Relaxed structures: Fm-3m Al(110) on Pm-3m CoAl(110)

2 cells of Al(110) on 2 of CoAl(110), with [1-12] along [1-11]; the film is strained by +0.1% and +0.1% in the plane and +0.1% along its normal. The learned potential PET-MAD placed the film on the substrate, for up to three pairs of terminations. DFT then relaxed up to 6 Å on each side of the interface, with the rest of the substrate held and the rest of the film rigid, and the same atoms of each slab alone.

The interface (Al30Co12), relaxed in r2SCAN+rVV10:
42
Lattice="2.8165 3.9832 0 -2.8165 3.9832 0 0 0 38.4" pbc="T T F"
Al -1.408 3.988 7.654
Al 1.409 3.988 7.654
Co 0.001 1.994 7.813
Co 0.001 5.977 7.813
Al -1.408 1.991 9.704
Al 1.408 1.991 9.704
Co -2.816 3.982 9.75
Co 0 3.982 9.75
Co 0 1.992 11.707
Al -1.409 3.983 11.697
Al 1.408 3.983 11.697
Co 0 5.975 11.707
Co 0 0 13.698
Al -1.408 1.991 13.687
Al 1.408 1.991 13.687
Co 0 3.983 13.698
Co 0 1.991 15.679
Al -1.408 3.983 15.684
Al 1.408 3.983 15.684
Co 0 5.974 15.679
Co 0 0 17.689
Al -1.408 1.991 17.678
Al 1.409 1.991 17.678
Co 0 3.983 17.689
Al -1.408 3.983 19.643
Al 1.409 3.983 19.643
Al 0.001 1.991 21.015
Al 0.001 5.975 21.015
Al -1.407 3.983 22.444
Al 1.41 3.983 22.444
Al 0.002 1.992 23.835
Al 0.002 5.975 23.835
Al -1.407 3.984 25.294
Al 1.41 3.984 25.294
Al 0.002 1.991 26.731
Al 0.002 5.974 26.731
Al -1.405 3.983 28.102
Al 1.411 3.983 28.102
Al 0.002 1.991 29.566
Al 0.002 5.974 29.566
Al -1.406 3.98 30.881
Al 1.41 3.98 30.881

The strained slab of Fm-3m Al(110) alone (Al18), relaxed in r2SCAN+rVV10:
18
Lattice="2.8165 3.9832 0 -2.8165 3.9832 0 0 0 25.6" pbc="T T F"
Al -1.405 3.984 7.08
Al 1.412 3.984 7.081
Al 0.004 1.992 8.408
Al 0.004 5.975 8.408
Al -1.405 3.984 9.905
Al 1.411 3.984 9.905
Al 0.003 1.993 11.306
Al 0.003 5.976 11.306
Al -1.406 3.984 12.794
Al 1.411 3.984 12.794
Al 0.003 1.991 14.231
Al 0.003 5.975 14.231
Al -1.405 3.983 15.602
Al 1.412 3.983 15.602
Al 0.003 1.992 17.067
Al 0.003 5.975 17.067
Al -1.405 3.981 18.382
Al 1.411 3.981 18.382
